Relaxed structures from a DFT study of Se on As's site at the coherent twin boundary on (111) in BAs (F-43m); a rotation twin

They can include metastable forms, forms that only their symmetry keeps from distorting, and reference structures, such as a clean host or a free molecule. Many lattices were held, and may come from another functional. Learned potentials proposed many of the starting structures, and made any amorphous part.

A periodic cell with the fault and a point defect at one site (143 As, 144 B and 1 Se atoms, charge +1), relaxed in r2SCAN:
288
Lattice="10.1538 -5.8623 0 0 11.7246 0 0 0 33.2042" pbc="T T T"
As 8.46 -2.931 2.049
As 3.385 -0.015 2.048
As 6.773 -0.002 2.048
As 1.681 2.937 2.049
As 5.09 2.937 2.049
As 8.465 2.931 2.049
As -0.001 5.863 2.049
As 3.385 5.865 2.048
As 6.772 5.863 2.049
As 10.152 5.86 2.048
As 1.693 8.79 2.049
As 5.078 8.79 2.049
B 6.77 -3.909 2.744
B 10.151 -3.912 2.741
B 5.083 -0.979 2.741
B 8.463 -0.978 2.744
B 6.774 1.95 2.741
B 3.385 1.953 2.698
B 1.694 4.889 2.741
B 5.076 4.889 2.741
B 8.462 4.884 2.744
B 0.001 7.816 2.744
B 3.386 7.817 2.744
B 1.688 10.746 2.741
As 6.77 -3.909 4.815
As 10.145 -3.9 4.811
As 5.075 -0.99 4.811
As 8.461 -0.977 4.815
Se 3.385 1.953 4.818
As 6.779 1.962 4.811
As 1.681 4.889 4.811
As 5.09 4.889 4.811
As 8.463 4.886 4.815
As 0.001 7.816 4.816
As 3.386 7.815 4.815
As 1.696 10.735 4.811
B 6.773 -1.954 5.515
B 10.152 -1.953 5.516
B 1.656 0.955 5.528
B 5.115 0.955 5.528
B 8.464 0.974 5.516
B 6.773 3.909 5.516
B 10.151 3.909 5.516
B 3.385 3.951 5.527
B 1.695 6.842 5.515
B 5.076 6.842 5.515
B 8.461 6.836 5.516
B 3.385 9.767 5.516
As 8.46 -4.885 7.584
As 6.769 -1.956 7.584
As 10.151 -1.953 7.585
As 1.695 0.978 7.597
As 5.075 0.978 7.597
As 8.463 0.977 7.584
As 3.385 3.905 7.597
As 6.772 3.909 7.585
As 1.691 6.84 7.584
As 5.079 6.84 7.584
As 0 9.769 7.584
As 3.385 9.767 7.585
B 5.077 -2.932 8.276
B 8.461 -2.932 8.276
B 3.385 -0.005 8.278
B 6.774 -0.003 8.274
B 1.688 2.933 8.278
B 5.082 2.934 8.278
B 8.462 2.93 8.277
B 0 5.862 8.276
B 3.385 5.867 8.273
B 6.769 5.862 8.276
B 10.15 5.86 8.274
B 1.692 8.793 8.276
As 8.46 -2.931 10.37
As 0 0 10.37
As 3.384 -0.001 10.373
As 6.768 0 10.369
As 10.153 0 10.37
As 1.691 2.932 10.373
As 5.077 2.932 10.373
As 8.461 2.931 10.37
As 3.384 5.862 10.369
As 6.769 5.862 10.37
As 1.692 8.793 10.37
As 5.076 8.793 10.37
B 8.461 -4.885 11.063
B 6.767 -1.955 11.063
B 10.151 -1.954 11.064
B 1.691 0.977 11.064
B 5.076 0.977 11.064
B 8.461 0.977 11.063
B 3.384 3.908 11.064
B 6.77 3.909 11.064
B 1.691 6.839 11.063
B 5.076 6.839 11.063
B 0 9.77 11.063
B 3.384 9.769 11.064
As 8.461 -4.885 13.133
As 3.384 -1.955 13.134
As 6.768 -1.954 13.133
As 10.152 -1.954 13.134
As 1.691 0.977 13.134
As 5.076 0.977 13.134
As 8.46 0.977 13.133
As 3.383 3.908 13.134
As 6.769 3.908 13.134
As 1.691 6.839 13.133
As 5.076 6.839 13.133
As -0.001 9.771 13.133
B 10.152 -3.908 13.822
B 1.691 -0.977 13.821
B 5.076 -0.977 13.821
B 8.46 -0.977 13.821
B 3.384 1.954 13.822
B 6.769 1.954 13.821
B 10.153 1.954 13.821
B 1.691 4.885 13.821
B 5.076 4.885 13.821
B 8.461 4.885 13.821
B 3.383 7.816 13.821
B 6.768 7.816 13.821
As 10.152 -3.909 15.894
As 1.691 -0.977 15.894
As 5.076 -0.977 15.894
As 8.46 -0.977 15.894
As 3.384 1.954 15.895
As 6.768 1.954 15.894
As 1.691 4.885 15.894
As 5.076 4.885 15.894
As 8.461 4.885 15.894
As -0.001 7.816 15.894
As 3.384 7.816 15.894
As 6.768 7.816 15.894
B 8.46 -2.931 16.583
B -0.001 -0.001 16.583
B 3.384 -0.001 16.583
B 6.768 0 16.583
B 10.152 0 16.583
B 1.691 2.931 16.583
B 5.076 2.931 16.583
B 8.461 2.931 16.583
B 3.383 5.862 16.583
B 6.768 5.862 16.583
B 1.691 8.793 16.583
B 5.076 8.793 16.583
As 10.153 -5.863 18.656
As 5.076 -2.932 18.656
As 8.46 -2.931 18.656
As 3.384 0 18.656
As 6.768 0 18.656
As 1.691 2.931 18.656
As 5.076 2.931 18.656
As 8.461 2.931 18.656
As -0.001 5.862 18.656
As 3.384 5.862 18.656
As 6.768 5.862 18.656
As 1.691 8.793 18.656
B 8.461 -4.886 19.345
B 3.384 -1.955 19.345
B 6.768 -1.955 19.345
B 10.153 -1.955 19.345
B 1.691 0.977 19.345
B 5.076 0.977 19.345
B 8.461 0.977 19.345
B 3.384 3.908 19.345
B 6.768 3.908 19.345
B 1.691 6.839 19.345
B 5.076 6.839 19.345
B -0.001 9.77 19.345
As 8.461 -4.885 21.418
As 3.384 -1.954 21.418
As 6.769 -1.954 21.418
As 1.692 0.977 21.418
As 5.076 0.977 21.418
As 8.461 0.977 21.418
As -0.001 3.908 21.418
As 3.384 3.908 21.418
As 6.769 3.908 21.418
As 1.692 6.839 21.418
As 5.076 6.839 21.418
As -0.001 9.77 21.418
B 6.769 -3.909 22.107
B 1.692 -0.977 22.107
B 5.076 -0.977 22.107
B 8.461 -0.977 22.107
B -0.001 1.954 22.107
B 3.384 1.954 22.107
B 6.769 1.954 22.107
B 1.692 4.885 22.107
B 5.076 4.885 22.107
B 8.461 4.885 22.107
B -0.001 7.816 22.107
B 3.384 7.816 22.107
As 6.769 -3.909 24.178
As 1.692 -0.978 24.178
As 5.077 -0.978 24.179
As 8.462 -0.977 24.178
As 0 1.954 24.178
As 3.385 1.954 24.178
As 6.769 1.954 24.178
As 1.692 4.885 24.178
As 5.077 4.885 24.179
As 8.461 4.885 24.178
As 0 7.816 24.178
As 3.385 7.816 24.178
B 5.077 -2.932 24.87
B 8.461 -2.932 24.869
B 0 -0.001 24.869
B 3.384 0 24.869
B 6.769 -0.001 24.869
B 1.692 2.931 24.869
B 5.077 2.93 24.869
B 8.461 2.931 24.87
B 0 5.862 24.869
B 3.384 5.862 24.869
B 6.769 5.862 24.869
B 1.692 8.793 24.869
As 5.077 -2.932 26.963
As 8.461 -2.932 26.963
As 0 -0.001 26.963
As 3.384 -0.001 26.963
As 6.769 -0.001 26.963
As 1.692 2.93 26.963
As 5.077 2.93 26.963
As 8.461 2.93 26.963
As 0 5.862 26.963
As 3.385 5.862 26.963
As 6.769 5.862 26.963
As 1.692 8.793 26.963
B 6.769 -3.909 27.659
B 1.692 -0.978 27.658
B 5.077 -0.978 27.658
B 8.462 -0.978 27.659
B 0 1.953 27.658
B 3.385 1.954 27.658
B 6.769 1.953 27.658
B 1.692 4.885 27.658
B 5.077 4.885 27.658
B 8.461 4.884 27.659
B 0 7.816 27.659
B 3.385 7.816 27.659
As 6.769 -3.909 29.727
As 1.692 -0.978 29.727
As 5.078 -0.978 29.727
As 8.462 -0.978 29.727
As 0 1.953 29.727
As 3.385 1.953 29.726
As 6.77 1.953 29.727
As 1.692 4.885 29.727
As 5.077 4.885 29.727
As 8.462 4.884 29.727
As 0 7.816 29.727
As 3.385 7.816 29.728
B 8.462 -4.886 30.418
B 3.385 -1.954 30.418
B 6.77 -1.955 30.418
B 1.693 0.977 30.416
B 5.077 0.977 30.416
B 8.462 0.976 30.418
B 0.001 3.907 30.418
B 3.385 3.907 30.416
B 6.769 3.907 30.418
B 1.693 6.839 30.418
B 5.077 6.839 30.418
B 0 9.77 30.418
As 8.462 -4.886 32.489
As 3.385 -1.956 32.491
As 6.77 -1.955 32.489
As 1.691 0.976 32.488
As 5.079 0.975 32.488
As 8.463 0.976 32.489
As 0 3.908 32.49
As 3.385 3.909 32.488
As 6.77 3.908 32.491
As 1.693 6.839 32.489
As 5.078 6.839 32.489
As 0 9.77 32.489
B 5.078 -2.932 33.182
B 8.462 -2.932 33.182
B 3.385 0.003 33.177
B 6.771 -0.001 33.181
B 1.696 2.929 33.178
B 5.074 2.929 33.178
B 8.462 2.93 33.182
B 0.001 5.862 33.182
B 3.385 5.863 33.18
B 6.769 5.862 33.182
B 1.692 8.793 33.182
B 0 11.724 33.181

A periodic cell with the fault and a point defect at one site (143 As, 144 B and 1 Se atoms, charge +1), relaxed in r2SCAN:
288
Lattice="10.1538 -5.8623 0 0 11.7246 0 0 0 33.2042" pbc="T T T"
As 5.076 -2.932 2.052
As 8.461 -2.932 2.051
As -0.001 0 2.051
As 3.384 0 2.051
As 6.768 0 2.051
As 1.692 2.931 2.051
As 5.076 2.931 2.051
As 8.461 2.931 2.051
As -0.001 5.862 2.051
As 3.384 5.862 2.051
As 6.768 5.862 2.051
As 1.692 8.793 2.051
B 6.769 -3.909 2.742
B 1.692 -0.977 2.741
B 5.076 -0.977 2.741
B 8.461 -0.977 2.741
B -0.001 1.954 2.741
B 3.384 1.954 2.741
B 6.769 1.954 2.741
B 1.692 4.885 2.741
B 5.076 4.885 2.741
B 8.461 4.885 2.741
B -0.001 7.816 2.742
B 3.384 7.816 2.741
As 6.769 -3.909 4.814
As 1.692 -0.978 4.814
As 5.076 -0.978 4.814
As 8.461 -0.977 4.814
As 0 1.954 4.813
As 3.384 1.954 4.813
As 6.769 1.954 4.814
As 1.692 4.885 4.813
As 5.077 4.885 4.813
As 8.461 4.885 4.814
As 0 7.816 4.814
As 3.384 7.816 4.814
B 8.462 -4.886 5.504
B 3.384 -1.955 5.504
B 6.769 -1.954 5.504
B 1.692 0.977 5.503
B 5.077 0.977 5.504
B 8.461 0.977 5.504
B 0 3.908 5.504
B 3.384 3.908 5.503
B 6.769 3.908 5.504
B 1.692 6.839 5.504
B 5.076 6.839 5.504
B 0 9.77 5.504
As 8.462 -4.886 7.575
As 3.385 -1.955 7.575
As 6.769 -1.955 7.575
As 1.692 0.976 7.574
As 5.077 0.977 7.574
As 8.461 0.977 7.575
As 0 3.908 7.574
As 3.385 3.908 7.574
As 6.77 3.908 7.574
As 1.692 6.838 7.575
As 5.077 6.839 7.575
As 0 9.77 7.575
B 5.077 -2.932 8.267
B 8.462 -2.931 8.267
B 0.001 0 8.267
B 3.385 0 8.265
B 6.768 0 8.267
B 1.693 2.931 8.265
B 5.077 2.931 8.265
B 8.462 2.931 8.267
B 0 5.862 8.267
B 3.385 5.861 8.267
B 6.77 5.862 8.267
B 1.693 8.793 8.266
As 5.077 -2.932 10.36
As 8.462 -2.931 10.36
As 0 0 10.361
As 3.385 -0.002 10.359
As 6.77 -0.001 10.361
As 1.691 2.932 10.359
As 5.079 2.932 10.359
As 8.462 2.931 10.36
As 0 5.862 10.36
As 3.385 5.863 10.361
As 6.77 5.862 10.36
As 1.693 8.793 10.36
B 8.462 -4.885 11.057
B 6.769 -1.955 11.057
B 1.696 0.978 11.053
B 5.074 0.978 11.054
B 8.462 0.977 11.057
B 0 3.908 11.056
B 3.385 3.904 11.053
B 6.77 3.908 11.057
B 1.692 6.839 11.057
B 5.078 6.839 11.057
B 0.001 9.77 11.057
B 3.385 9.769 11.057
As 6.772 -1.956 13.125
As 10.152 -1.953 13.124
As 1.681 0.97 13.124
As 5.091 0.97 13.125
As 8.465 0.976 13.125
As 3.385 3.922 13.124
As 6.773 3.91 13.124
As 10.153 3.906 13.125
As 1.693 6.842 13.124
As 5.078 6.842 13.125
As 8.46 6.838 13.125
As 3.385 9.767 13.124
B 6.77 -3.908 13.82
B 10.151 -3.905 13.817
B 5.076 -0.982 13.817
B 8.461 -0.977 13.82
B 3.385 1.954 13.774
B 6.774 1.957 13.817
B 1.688 4.887 13.817
B 5.082 4.887 13.817
B 8.463 4.886 13.82
B 0.001 7.816 13.82
B 3.385 7.815 13.82
B 1.694 10.743 13.817
As 6.771 -3.908 15.891
As 10.145 -3.917 15.886
As 5.091 -0.982 15.887
As 8.464 -0.978 15.891
As 6.78 1.945 15.887
Se 3.386 1.954 15.893
As 1.696 4.898 15.887
As 5.076 4.898 15.886
As 8.462 4.885 15.891
As 0.001 7.817 15.891
As 3.386 7.818 15.891
As 1.681 10.743 15.887
B 8.461 -2.928 16.591
B 3.386 -0.044 16.601
B 6.773 -0.002 16.591
B 10.151 0 16.591
B 8.464 2.934 16.591
B 1.655 2.953 16.602
B 5.116 2.953 16.602
B 3.386 5.865 16.591
B 6.774 5.862 16.591
B 10.152 5.861 16.591
B 1.695 8.79 16.591
B 5.076 8.79 16.59
As 5.08 -2.932 18.661
As 8.462 -2.932 18.661
As 3.386 0.003 18.673
As 6.773 -0.002 18.662
As 1.696 2.93 18.673
As 5.076 2.93 18.673
As 8.464 2.93 18.661
As 0.002 5.864 18.661
As 3.386 5.865 18.662
As 6.77 5.864 18.661
As 10.153 5.861 18.662
As 1.692 8.792 18.661
B 10.15 -1.952 19.349
B 6.775 3.911 19.349
B 3.386 9.765 19.349
B 8.462 -4.885 19.352
B 6.77 -1.955 19.352
B 1.689 0.974 19.354
B 5.083 0.974 19.354
B 8.463 0.977 19.352
B 3.386 3.913 19.354
B 1.693 6.839 19.352
B 5.078 6.839 19.352
B 0.001 9.77 19.352
As 8.462 -4.886 21.424
As 3.386 -1.953 21.424
As 6.771 -1.955 21.424
As 1.693 0.976 21.428
As 5.079 0.976 21.428
As 8.463 0.977 21.424
As 0.002 3.907 21.424
As 3.386 3.909 21.428
As 6.769 3.907 21.424
As 1.693 6.84 21.424
As 5.078 6.84 21.424
As 0.001 9.77 21.424
B 6.77 -3.908 22.114
B 1.693 -0.978 22.113
B 5.078 -0.978 22.113
B 8.462 -0.977 22.112
B 0 1.954 22.113
B 3.386 1.954 22.114
B 6.771 1.954 22.113
B 1.693 4.886 22.113
B 5.078 4.886 22.113
B 8.462 4.885 22.112
B 0.001 7.816 22.114
B 3.385 7.816 22.112
As 6.77 -3.908 24.185
As 1.693 -0.977 24.185
As 5.077 -0.977 24.185
As 8.463 -0.978 24.184
As 0 1.954 24.185
As 3.385 1.954 24.186
As 6.77 1.954 24.185
As 1.693 4.885 24.185
As 5.078 4.885 24.185
As 8.462 4.885 24.184
As 0 7.816 24.185
As 3.385 7.817 24.184
B 5.077 -2.932 24.875
B 8.462 -2.931 24.875
B 0 0 24.874
B 3.385 0 24.875
B 6.77 -0.001 24.874
B 1.693 2.931 24.875
B 5.077 2.931 24.875
B 8.462 2.931 24.875
B 0 5.862 24.874
B 3.385 5.862 24.874
B 6.77 5.862 24.874
B 1.693 8.793 24.875
As 5.077 -2.932 26.968
As 8.461 -2.932 26.969
As 0 -0.001 26.968
As 3.384 0 26.969
As 6.769 -0.001 26.968
As 1.692 2.931 26.968
As 5.077 2.931 26.969
As 8.461 2.931 26.968
As 0 5.862 26.968
As 3.384 5.862 26.968
As 6.769 5.862 26.968
As 1.692 8.793 26.968
B 6.769 -3.909 27.662
B 1.692 -0.977 27.662
B 5.077 -0.977 27.662
B 8.462 -0.977 27.662
B 0 1.954 27.662
B 3.385 1.954 27.663
B 6.769 1.954 27.662
B 1.692 4.885 27.662
B 5.077 4.885 27.662
B 8.461 4.885 27.662
B 0 7.816 27.662
B 3.385 7.816 27.662
As 6.768 -3.909 29.732
As 1.691 -0.978 29.732
As 5.076 -0.977 29.732
As 8.461 -0.978 29.732
As -0.001 1.954 29.732
As 3.384 1.954 29.732
As 6.768 1.954 29.732
As 1.691 4.885 29.732
As 5.076 4.885 29.732
As 8.461 4.885 29.732
As -0.001 7.816 29.732
As 3.384 7.816 29.732
B 8.461 -4.886 30.421
B 3.384 -1.954 30.421
B 6.769 -1.954 30.421
B 1.692 0.977 30.421
B 5.076 0.977 30.421
B 8.461 0.977 30.421
B -0.001 3.908 30.421
B 3.384 3.908 30.421
B 6.769 3.908 30.421
B 1.692 6.839 30.421
B 5.076 6.839 30.421
B -0.001 9.77 30.421
As 8.461 -4.886 32.493
As 3.384 -1.955 32.493
As 6.768 -1.955 32.493
As 1.691 0.977 32.493
As 5.076 0.977 32.493
As 8.461 0.977 32.493
As -0.001 3.908 32.493
As 3.384 3.908 32.493
As 6.768 3.908 32.493
As 1.691 6.839 32.493
As 5.076 6.839 32.493
As -0.001 9.77 32.493
B 5.076 -2.931 33.183
B 8.461 -2.932 33.183
B -0.001 0 33.183
B 3.384 0 33.183
B 6.768 0 33.183
B 1.691 2.931 33.183
B 5.076 2.931 33.183
B 8.461 2.931 33.183
B -0.001 5.862 33.183
B 3.384 5.862 33.183
B 6.768 5.862 33.183
B 1.692 8.793 33.183

A periodic cell with the fault and a point defect at one site (143 As, 144 B and 1 Se atoms, charge +1), relaxed in r2SCAN:
288
Lattice="10.1538 -5.8623 0 0 11.7246 0 0 0 33.2042" pbc="T T T"
As 8.45 -2.928 2.048
As 3.396 0.008 2.048
As 1.705 2.934 2.048
As 8.465 2.918 2.048
As 6.76 5.87 2.048
As 1.691 8.78 2.048
As 5.076 -2.931 2.052
Se 0 -0.001 2.054
As 6.77 -0.001 2.052
As 5.079 2.931 2.053
As 0.001 5.861 2.052
As 3.385 5.861 2.052
B 6.767 -3.907 2.752
B 1.731 -0.999 2.763
B 5.079 -0.981 2.752
B 8.465 -0.975 2.752
B 0 1.997 2.763
B 3.388 1.955 2.752
B 6.767 1.954 2.752
B 1.691 4.887 2.752
B 5.076 4.881 2.752
B 8.424 4.863 2.763
B 0.001 7.813 2.752
B 3.389 7.816 2.752
As 6.768 -3.907 4.823
As 1.691 -0.976 4.835
As 5.079 -0.977 4.822
As 8.461 -0.977 4.822
As 0.001 1.951 4.835
As 3.388 1.955 4.823
As 6.77 1.952 4.822
As 1.695 4.886 4.822
As 5.077 4.886 4.822
As 8.465 4.886 4.835
As 0.001 7.813 4.823
As 3.386 7.814 4.822
B 8.458 -4.883 5.515
B 3.39 -1.957 5.51
B 6.771 -1.954 5.513
B 1.698 0.979 5.515
B 5.078 0.976 5.513
B 8.462 0.976 5.513
B 0.001 3.913 5.511
B 3.386 3.908 5.513
B 6.765 3.905 5.51
B 1.694 6.839 5.513
B 5.078 6.839 5.513
B 0.001 9.765 5.515
As 8.462 -4.885 7.587
As 3.384 -1.954 7.584
As 6.77 -1.954 7.584
As 1.694 0.977 7.587
As 5.078 0.977 7.584
As 8.462 0.976 7.584
As 0.001 3.907 7.584
As 3.386 3.909 7.584
As 6.771 3.909 7.584
As 1.693 6.839 7.584
As 5.077 6.84 7.584
As 0.001 9.77 7.587
B 5.078 -2.931 8.273
B 8.462 -2.93 8.274
B 0.001 0 8.275
B 3.386 0 8.274
B 6.77 0 8.274
B 1.694 2.932 8.274
B 5.078 2.931 8.273
B 8.462 2.93 8.274
B 0.001 5.862 8.273
B 3.385 5.862 8.274
B 6.769 5.863 8.274
B 1.693 8.793 8.274
As 5.077 -2.93 10.368
As 8.462 -2.93 10.368
As 0.001 0.001 10.369
As 3.385 0.001 10.368
As 6.77 0.001 10.368
As 1.693 2.932 10.368
As 5.078 2.932 10.368
As 8.462 2.932 10.368
As 0.001 5.862 10.368
As 3.385 5.863 10.368
As 6.77 5.863 10.368
As 1.693 8.794 10.368
B 8.462 -4.884 11.062
B 3.385 -1.953 11.062
B 6.769 -1.953 11.062
B 1.693 0.978 11.062
B 5.078 0.978 11.062
B 8.462 0.977 11.061
B 0 3.909 11.062
B 3.385 3.909 11.062
B 6.77 3.909 11.062
B 1.693 6.84 11.061
B 5.077 6.84 11.062
B 0 9.771 11.062
As 8.462 -4.884 13.132
As 3.385 -1.953 13.131
As 6.769 -1.953 13.131
As 1.693 0.978 13.132
As 5.077 0.978 13.131
As 8.462 0.978 13.131
As 0 3.909 13.132
As 3.385 3.909 13.131
As 6.77 3.909 13.131
As 1.692 6.84 13.131
As 5.077 6.841 13.131
As 0 9.772 13.132
B 6.769 -3.907 13.82
B 1.692 -0.976 13.82
B 5.077 -0.976 13.82
B 8.462 -0.976 13.82
B 0 1.955 13.82
B 3.385 1.955 13.82
B 6.77 1.955 13.82
B 1.693 4.886 13.82
B 5.077 4.886 13.82
B 8.462 4.886 13.82
B 0 7.817 13.82
B 3.385 7.817 13.82
As 6.769 -3.907 15.893
As 1.692 -0.976 15.893
As 5.077 -0.976 15.893
As 8.462 -0.976 15.893
As 0 1.955 15.893
As 3.385 1.955 15.893
As 6.769 1.955 15.892
As 1.693 4.886 15.893
As 5.077 4.886 15.893
As 8.462 4.886 15.893
As 0 7.817 15.893
As 3.385 7.817 15.892
B 5.077 -2.93 16.582
B 8.461 -2.93 16.582
B 0 0.001 16.582
B 3.385 0.001 16.582
B 6.769 0.001 16.582
B 1.692 2.932 16.582
B 5.077 2.932 16.582
B 8.462 2.932 16.582
B 0 5.863 16.582
B 3.385 5.863 16.582
B 6.769 5.863 16.582
B 1.692 8.794 16.582
As 5.077 -2.93 18.655
As 8.462 -2.93 18.655
As 0 0.001 18.655
As 3.385 0.001 18.655
As 6.769 0.001 18.655
As 1.692 2.932 18.655
As 5.077 2.932 18.655
As 8.461 2.932 18.655
As 0 5.863 18.655
As 3.385 5.863 18.655
As 6.769 5.863 18.655
As 1.692 8.794 18.655
B 8.461 -4.885 19.345
B 3.384 -1.953 19.344
B 6.769 -1.953 19.344
B 1.692 0.978 19.344
B 5.077 0.978 19.344
B 8.461 0.978 19.344
B 0 3.909 19.344
B 3.384 3.909 19.344
B 6.769 3.909 19.344
B 1.692 6.84 19.344
B 5.077 6.84 19.344
B 0 9.771 19.345
As 8.462 -4.885 21.417
As 3.385 -1.954 21.417
As 6.769 -1.954 21.417
As 1.692 0.978 21.417
As 5.077 0.978 21.417
As 8.462 0.978 21.417
As 0 3.909 21.417
As 3.385 3.909 21.417
As 6.769 3.909 21.417
As 1.692 6.84 21.417
As 5.077 6.84 21.417
As 0 9.771 21.417
B 6.769 -3.908 22.107
B 1.692 -0.977 22.107
B 5.077 -0.977 22.107
B 8.461 -0.976 22.107
B 0 1.955 22.107
B 3.384 1.955 22.107
B 6.769 1.955 22.107
B 1.692 4.886 22.107
B 5.077 4.886 22.107
B 8.461 4.886 22.107
B 0 7.817 22.107
B 3.385 7.817 22.107
As 6.77 -3.908 24.178
As 1.693 -0.977 24.178
As 5.077 -0.977 24.178
As 8.462 -0.976 24.178
As 0 1.955 24.177
As 3.385 1.955 24.178
As 6.769 1.955 24.178
As 1.693 4.886 24.178
As 5.077 4.885 24.178
As 8.462 4.885 24.178
As 0 7.817 24.178
As 3.385 7.817 24.178
B 5.078 -2.931 24.87
B 8.462 -2.931 24.869
B 0 0 24.869
B 3.385 0 24.869
B 6.769 0 24.869
B 1.692 2.932 24.869
B 5.077 2.931 24.87
B 8.462 2.931 24.869
B 0 5.863 24.87
B 3.385 5.863 24.869
B 6.77 5.863 24.869
B 1.693 8.794 24.869
As 5.078 -2.931 26.963
As 8.462 -2.931 26.962
As 0 0 26.962
As 3.385 0 26.962
As 6.769 0 26.962
As 1.692 2.932 26.962
As 5.077 2.931 26.963
As 8.461 2.931 26.963
As 0 5.863 26.963
As 3.385 5.862 26.963
As 6.769 5.862 26.963
As 1.693 8.794 26.963
B 6.771 -3.909 27.659
B 1.693 -0.977 27.657
B 5.077 -0.977 27.659
B 8.462 -0.977 27.659
B 0 1.954 27.658
B 3.384 1.954 27.659
B 6.769 1.954 27.659
B 1.693 4.886 27.659
B 5.077 4.885 27.659
B 8.462 4.886 27.657
B 0 7.818 27.659
B 3.385 7.816 27.659
As 6.769 -3.908 29.728
As 1.694 -0.978 29.725
As 5.077 -0.977 29.727
As 8.461 -0.977 29.726
As 0 1.956 29.725
As 3.385 1.954 29.728
As 6.769 1.954 29.727
As 1.692 4.886 29.727
As 5.077 4.885 29.727
As 8.46 4.884 29.725
As 0 7.816 29.728
As 3.385 7.816 29.726
B 8.465 -4.887 30.415
B 3.386 -1.955 30.418
B 6.77 -1.954 30.419
B 1.69 0.975 30.414
B 5.077 0.976 30.419
B 8.461 0.977 30.419
B 0 3.909 30.418
B 3.384 3.909 30.419
B 6.769 3.908 30.418
B 1.693 6.84 30.419
B 5.077 6.839 30.419
B 0 9.774 30.415
As 8.449 -4.879 32.489
As 3.387 -1.956 32.489
As 6.768 -1.953 32.49
As 1.705 0.984 32.489
As 5.08 0.977 32.49
As 8.461 0.974 32.49
As 0 3.91 32.489
As 3.387 3.91 32.49
As 6.767 3.906 32.489
As 1.693 6.836 32.49
As 5.075 6.84 32.49
As 0 9.756 32.49
B 0 -0.001 33.138
B 5.078 -2.932 33.185
B 8.463 -2.927 33.182
B 3.388 -0.004 33.182
B 6.77 -0.001 33.185
B 1.692 2.935 33.182
B 5.077 2.93 33.185
B 8.458 2.929 33.182
B 0 5.863 33.185
B 3.385 5.862 33.185
B 6.766 5.859 33.182
B 1.697 8.791 33.182
